Relaxed structures from a DFT study of the C vacancy at the C core of the Lomer edge dislocation in SiC (F-43m)

They can include metastable forms and reference structures, such as a clean host or a free molecule. Learned potentials proposed many of the starting structures, and made any amorphous part.

The defect in the dipole's cell (C279Si280), relaxed in r2SCAN:
559
Lattice="15.3561 -15.482 -1.5404 15.3562 15.482 1.5401 0 0 12.3218" pbc="T T T"
Si 15.29 -13.82 -0.006
C 13.88 -12.654 -0.011
C 16.954 -12.726 -0.003
Si 15.742 -9.399 -0.003
Si 18.825 -9.443 0
Si 12.73 -9.325 -0.008
Si 9.705 -9.24 -0.01
C 20.43 -8.353 0.001
C 14.27 -8.268 -0.004
C 17.31 -8.305 0
C 8.187 -8.203 0
C 11.251 -8.23 -0.002
Si 6.65 -5.162 0.001
Si 9.725 -5.162 -0.001
Si 12.731 -5.075 -0.002
Si 15.731 -4.989 0.001
Si 18.823 -4.945 0.005
Si 21.968 -4.875 0.003
Si 25.121 -4.876 -0.002
C 8.188 -4.176 0
C 5.179 -4.059 0.001
C 11.196 -4.059 -0.001
C 14.162 -3.909 0
C 17.216 -3.859 0.004
C 20.343 -3.784 0.01
C 26.748 -3.787 -0.006
C 23.545 -3.686 0.002
Si 7.038 -1.038 0
Si 9.338 -1.038 0
Si 4.175 -0.677 0
Si 12.201 -0.677 0
Si 1.122 -0.582 -0.002
Si 15.257 -0.581 0.004
Si 18.368 -0.508 0.012
Si 28.728 -0.511 -0.009
Si 25.536 -0.352 -0.018
Si 21.57 -0.31 0.049
Si 24.709 2.262 1.33
C 15.056 -14.906 1.534
Si 14.054 -11.569 1.532
Si 17.113 -11.633 1.537
C 18.753 -10.562 1.539
C 15.65 -10.493 1.535
C 12.653 -10.382 1.53
Si 8.185 -7.187 1.537
Si 11.261 -7.199 1.531
Si 14.281 -7.199 1.536
Si 17.322 -7.193 1.54
Si 20.434 -7.202 1.541
Si 23.543 -7.206 1.54
C 6.641 -6.179 1.54
C 9.73 -6.178 1.537
C 12.768 -6.127 1.536
C 15.783 -6.084 1.54
C 18.865 -6.074 1.543
C 21.988 -6.033 1.542
Si 8.187 -3.173 1.54
Si 5.25 -3.016 1.541
Si 11.124 -3.016 1.539
Si 14.041 -2.822 1.54
Si 17.099 -2.756 1.544
Si 20.261 -2.656 1.549
Si 26.826 -2.656 1.531
Si 23.544 -2.525 1.54
C 6.771 -2.048 1.54
C 9.603 -2.047 1.54
C 3.928 -1.759 1.54
C 12.446 -1.758 1.54
C 15.466 -1.67 1.543
C 18.563 -1.607 1.549
C 28.524 -1.607 1.531
C 25.309 -1.463 1.522
Si 6.229 1.435 1.54
Si 10.145 1.435 1.54
Si 3.037 1.597 1.539
Si 13.338 1.598 1.542
Si 16.441 1.662 1.546
Si 27.592 1.761 1.524
C 8.187 2.41 1.54
C 4.773 2.655 1.54
C 11.601 2.655 1.541
C 14.777 2.756 1.543
C 26.332 3.078 1.515
Si 6.621 5.946 1.541
Si 9.754 5.946 1.54
Si 12.906 6.039 1.54
Si 15.989 6.083 1.544
Si 19.001 6.157 1.548
Si 22.026 6.242 1.55
C 8.188 7.111 1.54
C 11.301 7.129 1.539
C 14.422 7.176 1.54
C 17.462 7.214 1.544
C 20.48 7.252 1.542
Si 19 10.406 1.542
Si 12.91 10.536 1.537
Si 16.001 10.492 1.54
C 14.517 11.622 1.537
C 17.569 11.573 1.54
C 21.778 -1.463 1.558
Si 19.495 1.761 1.556
C 17.851 2.827 1.551
C 20.755 3.078 1.565
Si 22.377 2.259 1.75
Si 25.517 -0.31 3.031
C 24.322 1.151 2.98
C 24.991 5.181 3.036
Si 15.306 -13.821 3.075
C 13.906 -12.655 3.073
C 16.962 -12.726 3.078
Si 15.739 -9.4 3.076
Si 18.823 -9.443 3.08
Si 12.725 -9.328 3.069
Si 9.69 -9.248 3.052
C 20.429 -8.353 3.081
C 14.265 -8.27 3.074
C 17.308 -8.306 3.079
C 8.181 -8.2 3.077
C 11.242 -8.237 3.058
Si 6.648 -5.163 3.081
Si 9.723 -5.163 3.077
Si 12.73 -5.075 3.074
Si 15.729 -4.989 3.079
Si 18.82 -4.946 3.083
Si 21.966 -4.876 3.082
Si 25.118 -4.875 3.077
C 8.186 -4.177 3.08
C 5.178 -4.06 3.081
C 11.194 -4.059 3.078
C 14.161 -3.909 3.078
C 17.214 -3.859 3.083
C 20.339 -3.786 3.086
C 26.744 -3.784 3.07
C 23.542 -3.686 3.078
Si 7.036 -1.039 3.081
Si 9.337 -1.038 3.08
Si 4.173 -0.678 3.08
Si 12.199 -0.677 3.08
Si 1.118 -0.582 3.077
Si 15.252 -0.582 3.083
Si 18.359 -0.511 3.089
Si 28.72 -0.509 3.069
Si 21.551 -0.353 3.099
C 5.893 0.377 3.081
C 10.479 0.377 3.081
C 2.793 0.514 3.079
C 13.579 0.515 3.082
C 16.669 0.576 3.086
C 19.769 0.675 3.097
C 27.306 0.681 3.063
Si 8.186 3.577 3.08
Si 4.902 3.761 3.08
Si 11.469 3.761 3.081
Si 14.61 3.849 3.083
Si 17.658 3.916 3.09
Si 20.591 4.112 3.108
Si 23.436 4.143 3.136
Si 26.451 4.089 3.065
C 6.593 4.783 3.08
C 9.779 4.783 3.08
C 12.972 4.921 3.081
C 16.067 4.991 3.084
C 19.042 5.113 3.097
C 21.999 5.262 3.097
Si 11.296 8.28 3.079
Si 14.407 8.289 3.08
Si 17.446 8.284 3.084
Si 20.466 8.284 3.081
C 9.742 9.449 3.079
C 12.864 9.408 3.077
C 15.945 9.399 3.08
C 18.959 9.356 3.081
Si 14.632 12.726 3.076
Si 17.689 12.659 3.08
C 16.265 13.811 3.078
C 22.723 1.07 3.156
C 15.065 -14.907 4.615
Si 14.069 -11.566 4.613
Si 17.12 -11.632 4.618
C 18.757 -10.56 4.62
C 15.66 -10.491 4.617
C 12.672 -10.377 4.611
Si 8.186 -7.186 4.618
Si 11.261 -7.2 4.603
Si 14.282 -7.199 4.614
Si 17.322 -7.193 4.62
Si 20.433 -7.202 4.621
Si 23.542 -7.206 4.62
C 6.64 -6.179 4.621
C 9.731 -6.179 4.616
C 12.768 -6.128 4.609
C 15.784 -6.084 4.618
C 18.865 -6.074 4.623
C 21.987 -6.034 4.621
Si 8.186 -3.175 4.621
Si 5.25 -3.018 4.622
Si 11.123 -3.017 4.619
Si 14.039 -2.823 4.619
Si 17.095 -2.758 4.624
Si 20.254 -2.665 4.629
Si 26.822 -2.651 4.601
Si 23.537 -2.527 4.617
C 6.77 -2.049 4.621
C 9.602 -2.049 4.62
C 3.928 -1.76 4.621
C 12.444 -1.759 4.62
C 15.463 -1.671 4.622
C 18.558 -1.61 4.628
C 28.523 -1.606 4.609
C 21.765 -1.479 4.634
C 25.301 -1.45 4.587
Si 6.231 1.435 4.62
Si 10.141 1.435 4.621
Si 3.043 1.597 4.619
Si 13.328 1.597 4.622
Si 16.416 1.661 4.627
Si 19.435 1.757 4.636
Si 27.637 1.759 4.61
Si 24.815 2.092 4.587
C 8.186 2.41 4.621
C 4.776 2.655 4.62
C 11.595 2.655 4.621
C 14.762 2.756 4.624
C 17.813 2.829 4.63
C 20.695 3.048 4.642
C 26.373 3.046 4.607
Si 6.62 5.946 4.621
Si 9.752 5.946 4.62
Si 12.903 6.04 4.621
Si 15.983 6.085 4.624
Si 18.989 6.165 4.634
Si 22.002 6.271 4.633
C 8.186 7.111 4.62
C 11.298 7.13 4.619
C 14.417 7.177 4.621
C 17.452 7.219 4.627
C 20.459 7.271 4.628
Si 18.998 10.406 4.622
Si 12.908 10.537 4.616
Si 15.998 10.493 4.62
C 14.514 11.623 4.616
C 17.567 11.573 4.62
Si 22.242 2.069 4.699
C 23.523 3.307 4.714
C 26.744 -3.783 6.146
Si 25.534 -0.368 6.143
C 27.322 0.672 6.148
C 24.354 1.054 6.127
Si 26.471 4.098 6.148
Si 15.313 -13.821 6.156
C 13.915 -12.654 6.153
C 16.968 -12.725 6.158
Si 15.747 -9.397 6.157
Si 18.827 -9.441 6.16
Si 12.737 -9.319 6.15
Si 9.732 -9.201 6.15
C 20.431 -8.351 6.162
C 14.276 -8.264 6.155
C 17.313 -8.303 6.16
C 8.187 -8.194 6.161
C 11.272 -8.206 6.151
Si 6.649 -5.165 6.163
Si 9.725 -5.165 6.158
Si 12.73 -5.078 6.154
Si 15.73 -4.989 6.159
Si 18.819 -4.948 6.165
Si 21.965 -4.877 6.162
Si 25.119 -4.876 6.156
C 8.187 -4.179 6.161
C 5.179 -4.061 6.163
C 11.195 -4.061 6.158
C 14.161 -3.91 6.158
C 17.213 -3.86 6.163
C 20.337 -3.791 6.168
C 23.543 -3.689 6.158
Si 7.037 -1.04 6.161
Si 9.337 -1.04 6.161
Si 4.176 -0.678 6.161
Si 12.197 -0.678 6.161
Si 1.124 -0.584 6.158
Si 15.248 -0.585 6.164
Si 18.353 -0.517 6.17
Si 28.73 -0.515 6.152
Si 21.545 -0.376 6.183
C 5.896 0.376 6.161
C 10.478 0.376 6.161
C 2.797 0.514 6.16
C 13.575 0.514 6.162
C 16.662 0.574 6.167
C 19.758 0.67 6.175
C 22.72 1.047 6.214
Si 8.187 3.578 6.161
Si 4.905 3.762 6.16
Si 11.467 3.761 6.161
Si 14.607 3.85 6.164
Si 17.656 3.917 6.17
Si 20.606 4.101 6.18
Si 23.536 4.295 6.196
C 6.595 4.784 6.161
C 9.778 4.784 6.161
C 12.971 4.921 6.162
C 16.066 4.992 6.165
C 19.051 5.108 6.173
C 22.007 5.274 6.177
C 25.068 5.268 6.156
Si 11.295 8.28 6.159
Si 14.405 8.29 6.16
Si 17.442 8.287 6.166
Si 20.458 8.294 6.167
C 9.741 9.449 6.158
C 12.863 9.409 6.156
C 15.942 9.401 6.162
C 18.953 9.363 6.165
Si 14.631 12.726 6.155
Si 17.69 12.658 6.161
C 16.265 13.81 6.158
C 15.068 -14.907 7.695
Si 14.075 -11.564 7.693
Si 17.124 -11.632 7.698
C 18.76 -10.56 7.7
C 15.665 -10.489 7.697
C 12.68 -10.374 7.689
Si 8.188 -7.186 7.704
Si 11.273 -7.188 7.695
Si 14.288 -7.195 7.696
Si 17.326 -7.191 7.702
Si 20.436 -7.201 7.703
Si 23.544 -7.205 7.701
C 6.643 -6.179 7.706
C 9.734 -6.179 7.701
C 12.777 -6.119 7.697
C 15.788 -6.081 7.7
C 18.868 -6.072 7.706
C 21.989 -6.032 7.704
Si 8.188 -3.176 7.701
Si 5.252 -3.018 7.703
Si 11.124 -3.019 7.7
Si 14.039 -2.825 7.701
Si 17.095 -2.759 7.706
Si 20.255 -2.669 7.713
Si 26.833 -2.669 7.69
Si 23.544 -2.539 7.701
C 6.772 -2.049 7.702
C 9.604 -2.049 7.7
C 3.93 -1.76 7.701
C 12.445 -1.76 7.701
C 15.463 -1.673 7.704
C 18.558 -1.613 7.71
C 28.529 -1.612 7.692
C 21.768 -1.488 7.719
C 25.319 -1.488 7.683
Si 6.234 1.435 7.701
Si 10.141 1.435 7.701
Si 3.047 1.597 7.699
Si 13.328 1.597 7.703
Si 16.418 1.661 7.707
Si 19.439 1.756 7.714
Si 27.648 1.756 7.689
Si 22.257 2.079 7.74
Si 24.831 2.079 7.662
C 8.187 2.41 7.701
C 4.779 2.656 7.701
C 11.596 2.655 7.702
C 14.763 2.756 7.704
C 17.816 2.828 7.709
C 20.703 3.044 7.718
C 26.384 3.044 7.685
C 23.544 3.313 7.701
Si 6.622 5.947 7.701
Si 9.753 5.946 7.701
Si 12.904 6.04 7.702
Si 15.984 6.085 7.705
Si 18.994 6.162 7.712
Si 21.999 6.281 7.712
C 8.187 7.112 7.701
C 11.299 7.13 7.7
C 14.418 7.178 7.701
C 17.455 7.217 7.707
C 20.459 7.276 7.711
Si 19 10.404 7.708
Si 12.909 10.538 7.693
Si 15.999 10.493 7.701
C 14.516 11.623 7.696
C 17.569 11.572 7.704
Si 15.315 -13.821 9.235
C 13.918 -12.653 9.232
C 16.969 -12.725 9.238
Si 15.748 -9.397 9.238
Si 18.828 -9.442 9.241
Si 12.742 -9.316 9.228
Si 9.729 -9.211 9.229
C 20.433 -8.352 9.243
C 14.279 -8.262 9.235
C 17.314 -8.304 9.241
C 8.194 -8.2 9.245
C 11.272 -8.211 9.234
Si 6.651 -5.163 9.245
Si 9.726 -5.163 9.241
Si 12.733 -5.075 9.241
Si 15.732 -4.989 9.243
Si 18.823 -4.944 9.25
Si 21.968 -4.876 9.246
Si 25.123 -4.877 9.24
C 8.189 -4.177 9.242
C 5.181 -4.059 9.244
C 11.197 -4.06 9.241
C 14.163 -3.909 9.243
C 17.216 -3.859 9.247
C 26.751 -3.791 9.233
C 23.545 -3.689 9.244
Si 7.038 -1.039 9.241
Si 9.338 -1.039 9.241
Si 4.178 -0.678 9.241
Si 12.199 -0.678 9.241
Si 1.127 -0.584 9.239
Si 15.251 -0.584 9.244
Si 28.735 -0.517 9.232
Si 25.543 -0.376 9.22
C 5.897 0.377 9.241
C 10.479 0.377 9.241
C 2.799 0.514 9.24
C 13.578 0.514 9.243
C 16.666 0.575 9.247
C 27.329 0.671 9.227
C 24.367 1.047 9.189
Si 8.188 3.578 9.242
Si 4.907 3.762 9.241
Si 11.47 3.761 9.242
Si 14.611 3.85 9.244
Si 17.662 3.916 9.249
Si 26.481 4.101 9.222
Si 23.551 4.295 9.206
C 6.597 4.784 9.242
C 9.78 4.784 9.241
C 12.974 4.921 9.242
C 16.071 4.991 9.245
C 22.019 5.268 9.246
C 25.08 5.275 9.225
Si 11.297 8.28 9.239
Si 14.408 8.29 9.241
Si 17.448 8.283 9.248
C 9.743 9.45 9.239
C 12.865 9.409 9.236
C 15.947 9.399 9.243
Si 14.636 12.723 9.237
Si 17.692 12.658 9.242
C 16.268 13.81 9.239
C 20.344 -3.783 9.257
Si 18.357 -0.515 9.25
Si 21.554 -0.368 9.26
C 19.765 0.671 9.254
C 22.734 1.054 9.276
Si 20.616 4.098 9.254
C 19.059 5.105 9.251
Si 20.47 8.281 9.259
C 18.962 9.354 9.252
Si 24.845 2.069 10.704
C 23.565 3.307 10.688
C 15.062 -14.906 10.775
Si 14.074 -11.566 10.772
Si 17.121 -11.633 10.779
C 18.759 -10.561 10.781
C 15.664 -10.491 10.778
C 12.689 -10.369 10.765
Si 8.189 -7.187 10.785
Si 11.266 -7.198 10.781
Si 14.285 -7.198 10.779
Si 17.324 -7.192 10.783
Si 20.435 -7.202 10.784
Si 23.545 -7.206 10.782
C 6.644 -6.178 10.785
C 9.734 -6.179 10.782
C 12.772 -6.125 10.782
C 15.786 -6.083 10.782
C 18.867 -6.073 10.787
C 21.989 -6.033 10.785
Si 8.188 -3.174 10.782
Si 5.252 -3.016 10.783
Si 11.125 -3.016 10.781
Si 14.042 -2.822 10.783
Si 17.1 -2.756 10.788
Si 20.266 -2.651 10.801
Si 26.834 -2.665 10.773
Si 23.55 -2.527 10.785
C 6.772 -2.047 10.782
C 9.604 -2.048 10.782
C 3.93 -1.759 10.782
C 12.447 -1.759 10.782
C 15.467 -1.67 10.785
C 18.564 -1.606 10.793
C 28.529 -1.61 10.774
C 25.322 -1.479 10.768
C 21.787 -1.45 10.815
Si 6.234 1.436 10.781
Si 10.144 1.435 10.782
Si 3.047 1.597 10.78
Si 13.332 1.597 10.783
Si 16.425 1.661 10.787
Si 19.451 1.758 10.793
Si 27.652 1.757 10.766
Si 22.273 2.093 10.815
C 8.188 2.41 10.782
C 4.779 2.656 10.781
C 11.599 2.655 10.782
C 14.769 2.756 10.784
C 17.825 2.827 10.789
C 20.714 3.046 10.795
C 26.392 3.048 10.76
Si 6.623 5.946 10.782
Si 9.755 5.946 10.782
Si 12.908 6.039 10.782
Si 15.992 6.082 10.786
Si 19.006 6.154 10.793
Si 22.041 6.234 10.81
C 8.189 7.112 10.782
C 11.302 7.13 10.781
C 14.423 7.177 10.782
C 17.465 7.212 10.788
C 20.489 7.245 10.804
Si 19.001 10.406 10.787
Si 12.912 10.534 10.778
Si 16.002 10.492 10.782
C 14.519 11.622 10.779
C 17.571 11.573 10.783
C 24.365 1.07 12.247
C 5.895 0.377 12.322
C 10.481 0.377 12.322
C 2.795 0.515 12.32
C 13.582 0.515 12.323
C 16.675 0.577 12.328
C 19.781 0.681 12.339
C 27.318 0.675 12.306
Si 8.189 3.578 12.322
Si 4.906 3.761 12.322
Si 11.473 3.761 12.322
Si 14.618 3.849 12.325
Si 17.677 3.913 12.33
Si 20.637 4.089 12.337
Si 23.652 4.142 12.266
Si 26.497 4.112 12.295
C 6.596 4.783 12.322
C 9.782 4.783 12.322
C 12.978 4.92 12.323
C 16.081 4.989 12.327
C 19.078 5.1 12.332
C 25.089 5.263 12.305
Si 11.298 8.279 12.321
Si 14.41 8.289 12.322
Si 17.45 8.283 12.326
Si 20.47 8.283 12.331
C 9.744 9.448 12.321
C 12.867 9.408 12.319
C 15.948 9.398 12.323
C 18.963 9.355 12.326
Si 14.636 12.724 12.318
Si 17.692 12.659 12.322
C 16.268 13.811 12.32
C 22.765 1.151 12.422
C 22.097 5.181 12.366
